Relaxed structures: Fm-3m Cu(111) on Cmmm BiTi8O7(010)

12 cells of Cu(111) on 3 of BiTi8O7(010), with [01-1] along [100]; the film is strained by +3.4% and +3.0% in the plane and −2.1% along its normal. The learned potential PET-MAD placed the film on the substrate, for up to three pairs of terminations. DFT then relaxed up to 6 Å on each side of the interface, with the rest of the substrate held and the rest of the film rigid, and the same atoms of each slab alone.

The interface (Bi6Cu72O42Ti48), relaxed in r2SCAN+rVV10:
168
Lattice="0 7.7975 0 -9.0365 0 0 0 0 40.32" pbc="T T F"
O -7.529 2.413 6.639
O -4.517 2.413 6.639
O -1.504 2.413 6.639
O -7.527 5.392 6.639
O -4.515 5.392 6.639
O -1.502 5.392 6.639
O -7.528 0.005 7.547
O -4.516 0.005 7.547
O -1.504 0.005 7.547
Ti -9.034 1.487 7.452
Ti -6.021 1.487 7.452
Ti -3.009 1.487 7.452
Ti -9.032 6.32 7.452
Ti -6.02 6.32 7.452
Ti -3.008 6.32 7.452
Ti -7.528 3.904 7.851
Ti -4.516 3.904 7.851
Ti -1.504 3.904 7.851
Ti -7.53 0.005 9.535
Ti -4.518 0.005 9.535
Ti -1.505 0.005 9.535
O -7.528 3.905 9.884
O -4.516 3.905 9.884
O -1.504 3.905 9.884
Ti -9.033 2.479 9.997
Ti -6.02 2.479 9.997
Ti -3.008 2.479 9.997
Ti -9.031 5.33 9.997
Ti -6.019 5.33 9.997
Ti -3.007 5.33 9.997
O -7.527 1.419 10.899
O -4.514 1.419 10.899
O -1.502 1.419 10.899
O -7.526 6.388 10.9
O -4.514 6.388 10.9
O -1.501 6.388 10.9
O -6.024 0 12.905
O -3.012 0 12.905
O 0 0 12.905
Ti -7.53 1.369 12.905
Ti -4.518 1.369 12.905
Ti -1.506 1.369 12.905
Bi -6.024 3.899 12.905
Bi -3.012 3.899 12.905
Bi 0 3.899 12.905
Ti -7.53 6.428 12.905
Ti -4.518 6.428 12.905
Ti -1.506 6.428 12.905
O -7.53 1.374 14.914
O -4.518 1.374 14.914
O -1.506 1.374 14.914
O -7.53 6.423 14.914
O -4.518 6.423 14.914
O -1.506 6.423 14.914
Ti -6.024 2.465 15.772
Ti -3.012 2.465 15.772
Ti 0 2.465 15.772
Ti -6.024 5.332 15.772
Ti -3.012 5.332 15.772
Ti 0 5.332 15.772
O -7.53 3.899 15.872
O -4.518 3.899 15.872
O -1.506 3.899 15.872
Ti -7.53 0 16.333
Ti -4.518 0 16.333
Ti -1.506 0 16.333
Ti -7.528 3.897 17.865
Ti -4.519 3.897 17.862
Ti -1.506 3.899 17.871
O -7.545 0 18.323
O -4.504 0 18.322
O -1.503 0 18.331
Ti -6.024 1.438 18.419
Ti -3.007 1.442 18.41
Ti -0.002 1.444 18.413
Ti -6.024 6.36 18.415
Ti -3.007 6.356 18.412
Ti -0.002 6.354 18.414
O -4.506 2.501 19.248
O -7.539 5.295 19.249
O -4.508 5.295 19.245
O -7.54 2.501 19.252
O -1.505 2.496 19.259
O -1.505 5.3 19.259
O -9.034 3.899 21.115
O -6.018 3.904 21.056
O -3.021 3.898 21.119
Bi -6.018 0 21.183
Ti -7.502 2.571 21.308
Ti -4.544 2.567 21.294
Ti -1.51 2.613 21.324
Ti -7.521 5.202 21.299
Ti -4.524 5.219 21.289
Ti -1.513 5.243 21.327
Bi -9.016 7.795 21.348
Bi -3.018 7.796 21.329
Cu -8.243 1.264 23.709
Cu -3.643 1.269 23.688
Cu -5.946 2.427 23.698
Cu -8.165 3.784 23.735
Cu -3.697 3.784 23.7
Cu -5.944 5.079 23.704
Cu -8.257 6.308 23.703
Cu -3.633 6.307 23.676
Cu -5.961 7.625 23.788
Cu -1.435 7.648 23.755
Cu -1.418 2.505 23.856
Cu -1.421 5.004 23.855
Cu -6.712 1.157 25.738
Cu -4.444 2.464 25.726
Cu -6.679 3.759 25.749
Cu -4.44 5.084 25.725
Cu -6.72 6.356 25.747
Cu -8.945 7.673 25.728
Cu -4.415 7.673 25.706
Cu -2.178 1.148 25.768
Cu -8.936 2.483 25.786
Cu -2.21 3.761 25.814
Cu -8.939 5.061 25.786
Cu -2.18 6.374 25.768
Cu -5.192 1.164 27.741
Cu -5.174 3.768 27.738
Cu -5.191 6.373 27.74
Cu -0.668 1.164 27.761
Cu -2.94 2.447 27.766
Cu -7.434 2.461 27.763
Cu -0.673 3.767 27.77
Cu -7.434 5.064 27.764
Cu -2.938 5.081 27.765
Cu -0.667 6.373 27.761
Cu -7.45 7.663 27.76
Cu -2.942 7.663 27.766
Cu -8.211 1.167 29.762
Cu -3.693 1.167 29.762
Cu -5.952 2.466 29.762
Cu -1.434 2.466 29.762
Cu -8.211 3.766 29.762
Cu -3.693 3.766 29.762
Cu -5.952 5.066 29.762
Cu -1.434 5.066 29.762
Cu -8.211 6.365 29.762
Cu -3.693 6.365 29.762
Cu -5.952 7.665 29.762
Cu -1.434 7.665 29.762
Cu -6.71 1.162 31.756
Cu -2.192 1.162 31.756
Cu -8.97 2.461 31.756
Cu -4.451 2.461 31.756
Cu -6.71 3.761 31.756
Cu -2.192 3.761 31.756
Cu -8.97 5.061 31.756
Cu -4.451 5.061 31.756
Cu -6.71 6.36 31.756
Cu -2.192 6.36 31.756
Cu -8.97 7.66 31.756
Cu -4.451 7.66 31.756
Cu -5.206 1.163 33.735
Cu -0.688 1.163 33.735
Cu -7.466 2.462 33.735
Cu -2.947 2.462 33.735
Cu -5.206 3.762 33.735
Cu -0.688 3.762 33.735
Cu -7.466 5.061 33.735
Cu -2.947 5.061 33.735
Cu -5.206 6.361 33.735
Cu -0.688 6.361 33.735
Cu -7.466 7.661 33.735
Cu -2.947 7.661 33.735

The strained slab of Fm-3m Cu(111) alone (Cu72), relaxed in r2SCAN+rVV10:
72
Lattice="0 7.7975 0 -9.0365 0 0 0 0 23.04" pbc="T T F"
Cu -8.192 1.167 6.523
Cu -3.674 1.166 6.523
Cu -5.933 2.468 6.523
Cu -1.415 2.466 6.523
Cu -8.193 3.767 6.523
Cu -3.674 3.766 6.523
Cu -5.934 5.066 6.523
Cu -1.416 5.065 6.523
Cu -8.193 6.366 6.523
Cu -3.673 6.365 6.524
Cu -5.933 7.665 6.524
Cu -1.415 7.664 6.524
Cu -6.685 1.167 8.506
Cu -2.168 1.166 8.506
Cu -8.945 2.466 8.506
Cu -4.427 2.465 8.505
Cu -6.687 3.766 8.506
Cu -2.168 3.765 8.506
Cu -8.946 5.066 8.506
Cu -4.428 5.064 8.505
Cu -6.687 6.364 8.506
Cu -2.167 6.364 8.506
Cu -8.944 7.665 8.506
Cu -4.427 7.663 8.506
Cu -5.172 1.166 10.516
Cu -0.654 1.167 10.516
Cu -7.431 2.466 10.515
Cu -2.913 2.466 10.515
Cu -5.172 3.765 10.515
Cu -0.654 3.767 10.515
Cu -7.431 5.065 10.516
Cu -2.913 5.066 10.515
Cu -5.172 6.364 10.515
Cu -0.653 6.366 10.516
Cu -7.43 7.665 10.516
Cu -2.913 7.665 10.516
Cu -8.203 1.167 12.517
Cu -3.684 1.167 12.517
Cu -5.943 2.466 12.517
Cu -1.425 2.466 12.517
Cu -8.203 3.766 12.517
Cu -3.684 3.766 12.517
Cu -5.943 5.066 12.517
Cu -1.425 5.066 12.517
Cu -8.203 6.365 12.517
Cu -3.684 6.365 12.517
Cu -5.943 7.665 12.517
Cu -1.425 7.665 12.517
Cu -6.702 1.162 14.511
Cu -2.183 1.162 14.511
Cu -8.961 2.462 14.511
Cu -4.442 2.462 14.511
Cu -6.702 3.761 14.511
Cu -2.183 3.761 14.511
Cu -8.961 5.061 14.511
Cu -4.442 5.061 14.511
Cu -6.702 6.36 14.511
Cu -2.183 6.36 14.511
Cu -8.961 7.66 14.511
Cu -4.442 7.66 14.511
Cu -5.197 1.163 16.491
Cu -0.679 1.163 16.491
Cu -7.457 2.462 16.491
Cu -2.938 2.462 16.491
Cu -5.197 3.762 16.491
Cu -0.679 3.762 16.491
Cu -7.457 5.062 16.491
Cu -2.938 5.062 16.491
Cu -5.197 6.361 16.491
Cu -0.679 6.361 16.491
Cu -7.457 7.661 16.491
Cu -2.938 7.661 16.491

The interface (Bi6Cu72O42Ti48), relaxed in r2SCAN+rVV10:
168
Lattice="0 7.7975 0 -9.0365 0 0 0 0 40.32" pbc="T T F"
Bi -9.033 7.787 6.712
Bi -6.021 7.787 6.712
Bi -3.009 7.787 6.712
O -6.027 3.889 6.882
O -3.015 3.889 6.882
O -0.003 3.889 6.882
Ti -7.531 2.537 7.152
Ti -4.519 2.537 7.152
Ti -1.507 2.537 7.152
Ti -7.535 5.237 7.157
Ti -4.523 5.237 7.157
Ti -1.51 5.237 7.157
O -7.529 2.519 9.046
O -4.517 2.519 9.046
O -1.505 2.519 9.046
O -7.532 5.274 9.048
O -4.519 5.274 9.048
O -1.507 5.274 9.048
Ti -6.026 1.415 9.899
Ti -3.013 1.415 9.899
Ti -0.001 1.415 9.899
Ti -6.025 6.378 9.902
Ti -3.013 6.378 9.902
Ti 0 6.378 9.902
O -7.533 7.796 9.979
O -4.52 7.796 9.979
O -1.508 7.796 9.979
Ti -7.531 3.896 10.464
Ti -4.519 3.896 10.464
Ti -1.507 3.896 10.464
Ti -7.53 0 11.979
Ti -4.518 0 11.979
Ti -1.506 0 11.979
O -7.53 3.899 12.439
O -4.518 3.899 12.439
O -1.506 3.899 12.439
Ti -6.024 2.465 12.539
Ti -3.012 2.465 12.539
Ti 0 2.465 12.539
Ti -6.024 5.332 12.539
Ti -3.012 5.332 12.539
Ti 0 5.332 12.539
O -7.53 1.374 13.398
O -4.518 1.374 13.398
O -1.506 1.374 13.398
O -7.53 6.423 13.398
O -4.518 6.423 13.398
O -1.506 6.423 13.398
O -6.024 0 15.407
O -3.012 0 15.407
O 0 0 15.407
Ti -7.53 1.369 15.407
Ti -4.518 1.369 15.407
Ti -1.506 1.369 15.407
Bi -6.024 3.899 15.407
Bi -3.012 3.899 15.407
Bi 0 3.899 15.407
Ti -7.53 6.428 15.407
Ti -4.518 6.428 15.407
Ti -1.506 6.428 15.407
O -7.537 1.365 17.414
O -4.52 1.365 17.41
O -1.513 1.365 17.417
O -7.541 6.426 17.413
O -4.521 6.424 17.411
O -1.507 6.424 17.417
Ti -6.029 2.453 18.266
Ti -3.017 2.454 18.275
Ti -0.009 2.451 18.277
Ti -6.033 5.337 18.265
Ti -3.013 5.337 18.274
Ti -0.007 5.334 18.282
O -7.54 3.893 18.369
O -4.522 3.896 18.364
O -1.511 3.894 18.384
Ti -7.544 7.793 18.835
Ti -4.524 7.793 18.828
Ti -1.512 7.793 18.841
Ti -4.529 3.904 20.346
Ti -7.537 3.882 20.354
Ti -1.517 3.887 20.377
O -7.546 7.786 20.824
O -4.527 7.796 20.816
O -1.514 7.789 20.828
Ti -6.027 1.434 20.922
Ti -3.029 1.434 20.94
Ti -6.042 6.352 20.922
Ti -3.02 6.353 20.942
Ti -0.013 1.434 20.959
Ti -0.01 6.344 20.961
O -7.514 2.488 21.703
O -4.545 2.545 21.701
O -1.533 2.501 21.735
O -7.512 5.242 21.708
O -4.544 5.303 21.691
O -1.54 5.26 21.734
Cu -4.76 5.883 23.635
Cu -4.794 0.632 23.686
Cu -7.12 2.021 23.662
Cu -2.458 1.976 23.717
Cu -4.755 3.201 23.661
Cu -7.131 4.7 23.681
Cu -2.473 4.667 23.728
Cu -7.024 7.277 23.707
Cu -2.549 7.285 23.736
Cu -0.255 0.621 23.771
Cu -0.304 3.285 23.808
Cu -0.308 5.967 23.799
Cu -3.291 3.322 25.649
Cu -5.548 4.574 25.608
Cu -7.789 0.73 25.713
Cu -3.311 0.742 25.696
Cu -5.568 1.993 25.657
Cu -1.029 1.986 25.739
Cu -7.784 3.334 25.677
Cu -1.035 4.606 25.73
Cu -7.8 5.93 25.713
Cu -3.304 5.911 25.683
Cu -5.535 7.164 25.672
Cu -1.066 7.21 25.756
Cu -6.296 0.693 27.693
Cu -1.806 0.708 27.72
Cu -8.562 2.023 27.708
Cu -4.066 2.023 27.688
Cu -6.309 3.31 27.692
Cu -1.809 3.309 27.711
Cu -8.569 4.604 27.71
Cu -4.065 4.6 27.685
Cu -6.302 5.887 27.69
Cu -1.808 5.896 27.717
Cu -8.563 7.217 27.708
Cu -4.053 7.213 27.691
Cu -4.828 0.708 29.699
Cu -0.31 0.708 29.699
Cu -7.087 2.008 29.699
Cu -2.569 2.008 29.699
Cu -4.828 3.307 29.699
Cu -0.31 3.307 29.699
Cu -7.087 4.607 29.699
Cu -2.569 4.607 29.699
Cu -4.828 5.906 29.699
Cu -0.31 5.906 29.699
Cu -7.087 7.206 29.699
Cu -2.569 7.206 29.699
Cu -7.845 0.703 31.693
Cu -3.327 0.703 31.693
Cu -5.586 2.003 31.693
Cu -1.068 2.003 31.693
Cu -7.845 3.302 31.693
Cu -3.327 3.302 31.693
Cu -5.586 4.602 31.693
Cu -1.068 4.602 31.693
Cu -7.845 5.901 31.693
Cu -3.327 5.901 31.693
Cu -5.586 7.201 31.693
Cu -1.068 7.201 31.693
Cu -6.341 0.704 33.673
Cu -1.823 0.704 33.673
Cu -8.6 2.004 33.673
Cu -4.082 2.004 33.673
Cu -6.341 3.303 33.673
Cu -1.823 3.303 33.673
Cu -8.6 4.603 33.673
Cu -4.082 4.603 33.673
Cu -6.341 5.902 33.673
Cu -1.823 5.902 33.673
Cu -8.6 7.202 33.673
Cu -4.082 7.202 33.673
